Relaxed structures: I41/amd ScPO4(100) on Pbam Ca2SnO4(010)

1 cell of ScPO4(100) on 2 of Ca2SnO4(010), with [001] along [100]; the film is strained by −0.4% and −0.9% in the plane and +0.7% along its normal. The learned potential PET-MAD placed the film on the substrate, for up to three pairs of terminations. DFT then relaxed up to 6 Å on each side of the interface, with the rest of the substrate held and the rest of the film rigid, and the same atoms of each slab alone.

The interface (16 Ca, 80 O, 12 P, 12 Sc and 8 Sn atoms), relaxed in r2SCAN+rVV10:
128
Lattice="0 5.7479 0 -6.5358 0 0 0 0 51.2" pbc="T T F"
O -4.905 3.879 6.615
O -1.637 3.879 6.615
Ca -3.27 5.237 6.852
Ca -0.002 5.237 6.852
O -3.268 1.515 7.92
O 0 1.515 7.92
Sn -4.902 2.851 8.35
Sn -1.634 2.851 8.35
O -3.268 4.139 8.931
O -0.001 4.139 8.931
Ca -6.535 0.41 10.172
Ca -3.267 0.41 10.172
O -4.902 2.075 10.232
O -1.634 2.075 10.232
O -4.903 4.96 11.349
O -1.635 4.96 11.349
Ca -3.268 3.277 11.445
Ca 0 3.277 11.445
O -3.268 1.305 12.729
O 0 1.305 12.729
Sn -4.902 0 13.204
Sn -1.634 0 13.204
O -3.268 4.443 13.679
O 0 4.443 13.679
Ca -3.268 2.471 14.963
Ca 0 2.471 14.963
O -4.902 0.786 15.075
O -1.634 0.786 15.075
O -4.902 3.66 16.174
O -1.634 3.66 16.174
Ca -3.268 5.345 16.285
Ca 0 5.345 16.285
O -3.268 1.569 17.569
O 0 1.569 17.569
Sn -4.902 2.874 18.044
Sn -1.634 2.874 18.044
O -3.268 4.179 18.52
O 0 4.179 18.52
Ca -6.534 0.41 19.817
Ca -3.27 0.41 19.817
O -4.902 2.097 19.909
O -1.634 2.093 19.909
O -4.902 4.999 21.021
O -1.634 4.968 20.994
Ca -6.529 3.299 21.07
Ca -3.276 3.299 21.07
O -3.253 1.276 22.416
O -0.016 1.276 22.416
Sn -4.902 5.719 22.948
Sn -1.634 5.677 22.899
O -6.523 4.392 23.24
O -3.282 4.392 23.24
Ca -3.231 2.457 24.427
Ca -0.039 2.458 24.427
O -1.635 0.723 24.778
O -4.903 0.945 24.784
O -4.903 3.341 25.738
O -1.635 3.702 25.711
Sc -1.635 5.717 26.708
Sc -4.903 1.327 26.924
O -2.836 1.875 26.917
O -0.435 1.875 26.918
O -6.1 5.229 26.943
O -3.707 5.23 26.943
P -1.635 2.836 26.992
P -4.903 4.27 26.955
O -4.901 3.291 28.125
O -1.638 3.813 28.133
O -1.634 0.444 28.994
O -4.905 0.92 29.02
P -1.633 1.397 30.193
O -2.821 2.373 30.21
O -0.452 2.382 30.206
Sc -4.903 2.835 30.229
Sc -1.636 4.291 30.229
O -6.088 4.734 30.22
O -3.718 4.743 30.224
P -4.906 5.711 30.218
O -1.622 0.438 31.397
O -4.917 0.94 31.397
O -4.888 3.311 32.323
O -1.654 3.814 32.323
Sc -4.904 1.404 33.513
O -2.813 1.867 33.513
O -0.445 1.88 33.511
P -1.635 2.848 33.512
P -4.906 4.277 33.512
O -6.096 5.246 33.511
O -3.729 5.258 33.513
Sc -1.641 5.719 33.512
O -4.89 3.312 34.701
O -1.649 3.814 34.701
O -1.62 0.437 35.627
O -4.922 0.94 35.627
P -1.638 1.403 36.815
O -2.828 2.372 36.815
O -0.461 2.384 36.817
Sc -4.909 2.845 36.816
Sc -1.636 4.278 36.817
O -6.081 4.741 36.817
O -3.713 4.754 36.815
P -4.903 5.722 36.816
O -1.622 0.438 38.005
O -4.917 0.94 38.005
O -4.888 3.311 38.931
O -1.654 3.814 38.931
Sc -4.905 1.386 40.129
O -2.822 1.877 40.121
O -0.45 1.887 40.112
P -1.64 2.852 40.117
P -4.903 4.274 40.116
O -6.092 5.239 40.112
O -3.72 5.248 40.12
Sc -1.636 5.739 40.13
O -4.905 3.304 41.308
O -1.637 3.823 41.308
O -1.63 0.502 42.216
O -4.911 0.872 42.216
Sc -4.905 2.763 43.343
Sc -1.636 4.356 43.344
P -1.636 1.395 43.501
O -2.803 2.416 43.513
O -0.471 2.418 43.519
O -6.071 4.705 43.521
O -3.737 4.708 43.515
P -4.905 5.728 43.502
O -1.638 0.353 44.592
O -4.904 1.023 44.593

The strained slab of I41/amd ScPO4(100) alone (48 O, 12 P and 12 Sc atoms), relaxed in r2SCAN+rVV10:
72
Lattice="0 5.7479 0 -6.5358 0 0 0 0 32" pbc="T T F"
O -4.905 3.228 6.569
O -1.636 3.894 6.569
O -2.802 1.83 7.648
O -6.071 5.291 7.65
O -3.739 5.292 7.648
O -0.471 1.831 7.65
P -1.637 2.853 7.663
P -4.904 4.269 7.663
Sc -4.905 1.481 7.812
Sc -1.637 5.641 7.812
O -4.902 3.376 8.947
O -1.64 3.746 8.947
O -1.636 0.424 9.856
O -4.906 0.95 9.856
P -1.634 1.399 11.046
O -2.825 2.366 11.049
O -0.45 2.374 11.044
Sc -4.904 2.861 11.04
Sc -1.637 4.261 11.04
O -6.091 4.748 11.045
O -3.717 4.756 11.049
P -4.907 5.723 11.046
O -1.623 0.437 12.233
O -4.918 0.938 12.233
O -4.889 3.309 13.159
O -1.655 3.812 13.159
Sc -4.905 1.402 14.349
O -2.814 1.866 14.349
O -0.446 1.879 14.347
P -1.636 2.846 14.348
P -4.907 4.275 14.348
O -6.097 5.244 14.347
O -3.73 5.256 14.349
Sc -1.642 5.718 14.348
O -4.891 3.311 15.537
O -1.65 3.812 15.537
O -1.621 0.435 16.463
O -4.923 0.938 16.463
P -1.639 1.401 17.651
O -2.829 2.37 17.651
O -0.462 2.382 17.653
Sc -4.91 2.844 17.652
Sc -1.637 4.276 17.653
O -6.082 4.74 17.653
O -3.714 4.753 17.651
P -4.904 5.72 17.652
O -1.623 0.437 18.841
O -4.918 0.938 18.841
O -4.889 3.309 19.767
O -1.655 3.812 19.767
O -0.451 1.885 20.948
O -6.093 5.238 20.948
Sc -4.906 1.384 20.965
O -2.823 1.876 20.957
P -1.641 2.85 20.953
P -4.904 4.272 20.952
O -3.721 5.246 20.956
Sc -1.637 5.737 20.966
O -4.906 3.302 22.144
O -1.638 3.821 22.144
O -1.631 0.5 23.052
O -4.912 0.87 23.052
Sc -4.906 2.761 24.179
Sc -1.637 4.354 24.18
P -1.637 1.393 24.337
O -2.804 2.414 24.349
P -4.906 5.726 24.338
O -0.472 2.417 24.355
O -6.072 4.703 24.357
O -3.738 4.706 24.351
O -1.639 0.352 25.428
O -4.905 1.022 25.429

The interface (16 Ca, 80 O, 12 P, 12 Sc and 8 Sn atoms), relaxed in r2SCAN+rVV10:
128
Lattice="0 5.7479 0 -6.5358 0 0 0 0 51.2" pbc="T T F"
O -3.268 1.084 6.515
O 0 1.084 6.515
Sn -4.903 5.712 7.126
Sn -1.635 5.712 7.126
O -3.268 4.421 7.494
O 0 4.421 7.494
Ca -3.268 2.467 8.696
Ca 0 2.467 8.696
O -4.904 0.795 8.951
O -1.635 0.795 8.951
O -4.904 3.655 9.963
O -1.636 3.655 9.963
Ca -3.269 5.342 10.148
Ca -0.001 5.342 10.148
O -3.268 1.569 11.395
O 0 1.569 11.395
Sn -4.902 2.874 11.836
Sn -1.634 2.874 11.836
O -3.268 4.179 12.312
O 0 4.179 12.312
Ca -3.268 0.403 13.595
Ca 0 0.403 13.595
O -4.902 2.088 13.707
O -1.634 2.088 13.707
O -4.902 4.962 14.806
O -1.634 4.962 14.806
Ca -3.268 3.277 14.918
Ca 0 3.277 14.918
O -3.268 1.305 16.201
O 0 1.305 16.201
Sn -4.902 0 16.677
Sn -1.634 0 16.677
O -3.268 4.443 17.152
O 0 4.443 17.152
Ca -3.268 2.471 18.435
Ca 0 2.471 18.435
O -4.902 0.786 18.547
O -1.634 0.786 18.547
O -4.902 3.683 19.64
O -1.634 3.682 19.651
Ca -3.267 5.354 19.761
Ca -0.002 5.354 19.76
O -3.264 1.587 20.962
O -0.005 1.587 20.962
Sn -4.903 2.834 21.464
Sn -1.635 2.838 21.483
O -6.535 4.16 22.054
O -3.271 4.16 22.054
O -4.903 2.013 23.278
O -1.635 1.996 23.304
Ca -3.256 0.345 23.398
Ca -0.014 0.345 23.395
Ca -6.514 3.316 24.475
Ca -3.295 3.316 24.475
O -1.636 4.902 24.812
O -4.904 5.143 24.79
O -4.905 2.071 25.837
O -1.637 2.483 25.882
Sc -4.905 0.053 26.782
O -2.836 0.573 27.024
O -0.438 0.574 27.025
O -6.105 3.921 26.992
O -3.705 3.921 26.992
Sc -1.637 4.474 26.978
P -1.637 1.534 27.082
P -4.905 2.958 27.1
O -4.903 2.006 28.257
O -1.64 2.493 28.259
O -1.637 4.888 29.111
O -4.907 5.349 29.092
P -1.636 0.09 30.315
O -2.825 1.057 30.33
O -0.453 1.065 30.327
Sc -4.906 1.51 30.335
Sc -1.639 2.97 30.339
O -6.091 3.421 30.317
O -3.72 3.429 30.321
P -4.909 4.404 30.296
O -1.625 4.864 31.5
O -4.92 5.365 31.5
O -4.89 1.988 32.425
O -1.656 2.491 32.426
Sc -4.906 0.081 33.615
O -2.815 0.545 33.616
O -0.448 0.558 33.614
P -1.638 1.525 33.615
P -4.909 2.954 33.614
O -6.099 3.923 33.613
O -3.731 3.935 33.615
Sc -1.643 4.397 33.615
O -4.893 1.99 34.804
O -1.652 2.491 34.803
O -1.622 4.862 35.729
O -4.924 5.365 35.73
P -1.641 0.081 36.918
O -2.831 1.049 36.917
O -0.463 1.061 36.919
Sc -4.911 1.523 36.919
Sc -1.638 2.955 36.919
O -6.083 3.419 36.919
O -3.716 3.432 36.917
P -4.906 4.399 36.919
O -1.625 4.864 38.108
O -4.92 5.365 38.107
O -4.89 1.988 39.033
O -1.656 2.491 39.033
Sc -4.908 0.063 40.232
O -2.825 0.555 40.223
O -0.453 0.564 40.214
P -1.642 1.529 40.219
P -4.905 2.951 40.219
O -6.095 3.917 40.214
O -3.723 3.925 40.223
Sc -1.639 4.416 40.232
O -4.908 1.981 41.41
O -1.64 2.5 41.41
O -1.633 4.927 42.318
O -4.913 5.297 42.318
Sc -4.908 1.44 43.445
Sc -1.639 3.033 43.446
P -1.639 0.072 43.603
O -2.806 1.093 43.615
O -0.474 1.096 43.621
O -6.073 3.382 43.623
O -3.74 3.385 43.617
P -4.908 4.405 43.604
O -1.641 4.779 44.694
O -4.907 5.449 44.695

The interface (16 Ca, 80 O, 12 P, 12 Sc and 8 Sn atoms), relaxed in r2SCAN+rVV10:
128
Lattice="0 5.7479 0 -6.5358 0 0 0 0 51.2" pbc="T T F"
O -4.902 0.706 6.646
O -1.634 0.706 6.646
Ca -3.267 2.175 6.648
Ca 0.001 2.175 6.648
O -4.902 3.589 7.625
O -1.634 3.589 7.625
Ca -3.267 5.294 7.774
Ca 0.001 5.294 7.774
O -3.269 1.556 9.094
O -0.001 1.556 9.094
Sn -4.902 2.86 9.53
Sn -1.634 2.86 9.53
O -3.268 4.165 10.004
O 0 4.165 10.004
Ca -3.268 0.403 11.287
Ca 0 0.403 11.287
O -4.902 2.088 11.398
O -1.634 2.088 11.398
O -4.902 4.962 12.498
O -1.634 4.962 12.498
Ca -3.268 3.277 12.609
Ca 0 3.277 12.609
O -3.268 1.305 13.893
O 0 1.305 13.893
Sn -4.902 0 14.368
Sn -1.634 0 14.368
O -3.268 4.443 14.843
O 0 4.443 14.843
Ca -3.268 2.471 16.127
Ca 0 2.471 16.127
O -4.902 0.786 16.239
O -1.634 0.786 16.239
O -4.902 3.66 17.338
O -1.634 3.66 17.338
Ca -3.268 5.345 17.45
Ca 0 5.345 17.45
O -3.268 1.569 18.733
O 0 1.569 18.733
Sn -4.902 2.874 19.208
Sn -1.634 2.874 19.208
O -6.535 4.184 19.653
O -3.27 4.174 19.68
Ca -3.247 0.416 20.908
Ca -0.011 0.386 20.932
O -4.909 2.083 21.087
O -1.616 2.099 21.067
O -4.924 4.911 22.16
O -1.665 4.934 22.172
Ca -3.272 3.301 22.262
Ca -0.051 3.259 22.414
O -3.138 1.289 23.286
O -6.497 1.134 23.355
Sn -4.79 0.267 23.832
Sn -1.66 0.057 24.011
O -0.617 4.249 24.728
O -3.55 4.714 24.705
O -4.327 1.144 25.719
O -1.11 1.41 25.656
Sc -0.888 3.559 26.695
O -5.355 3.133 26.84
O -2.984 3.052 26.821
P -4.198 2.13 26.887
Sc -4.12 4.972 26.893
P -0.911 0.629 26.975
O -6.224 5.463 26.964
O -2.071 5.374 27.059
O -0.867 1.703 28.043
O -4.152 1.175 28.078
O -0.83 4.003 28.98
O -4.121 4.513 28.979
O -2.03 0.215 30.149
O -6.2 0.229 30.155
Sc -4.115 0.685 30.186
Sc -0.845 2.136 30.172
O -5.296 2.579 30.189
O -2.929 2.588 30.186
P -4.116 3.558 30.179
P -0.841 4.985 30.152
O -0.832 4.034 31.36
O -4.127 4.536 31.36
O -4.098 1.158 32.286
O -0.863 1.662 32.286
P -0.845 0.696 33.475
P -4.116 2.125 33.474
O -5.306 3.093 33.474
O -2.938 3.106 33.476
Sc -0.851 3.567 33.475
Sc -4.113 4.999 33.476
O -6.191 5.476 33.474
O -2.022 5.463 33.476
O -4.1 1.16 34.664
O -0.859 1.662 34.664
O -0.83 4.032 35.59
O -4.131 4.536 35.59
O -6.206 0.232 36.78
O -2.038 0.219 36.778
Sc -4.119 0.693 36.779
Sc -0.846 2.125 36.78
O -5.29 2.589 36.78
O -2.923 2.602 36.778
P -4.113 3.57 36.779
P -0.848 4.999 36.778
O -0.832 4.034 37.968
O -4.127 4.536 37.968
O -4.098 1.158 38.894
O -0.863 1.662 38.894
P -0.85 0.7 40.08
P -4.113 2.121 40.079
O -5.302 3.087 40.075
O -2.93 3.096 40.084
Sc -0.846 3.587 40.093
Sc -4.115 4.981 40.092
O -6.196 5.482 40.075
O -2.032 5.473 40.084
O -4.115 1.152 41.271
O -0.847 1.671 41.271
O -0.84 4.098 42.179
O -4.12 4.468 42.179
Sc -4.115 0.61 43.306
Sc -0.846 2.204 43.307
O -6.217 0.266 43.482
O -2.013 0.264 43.476
O -5.28 2.553 43.484
O -2.947 2.556 43.478
P -4.115 3.576 43.465
P -0.846 4.99 43.464
O -0.848 3.949 44.555
O -4.114 4.619 44.556
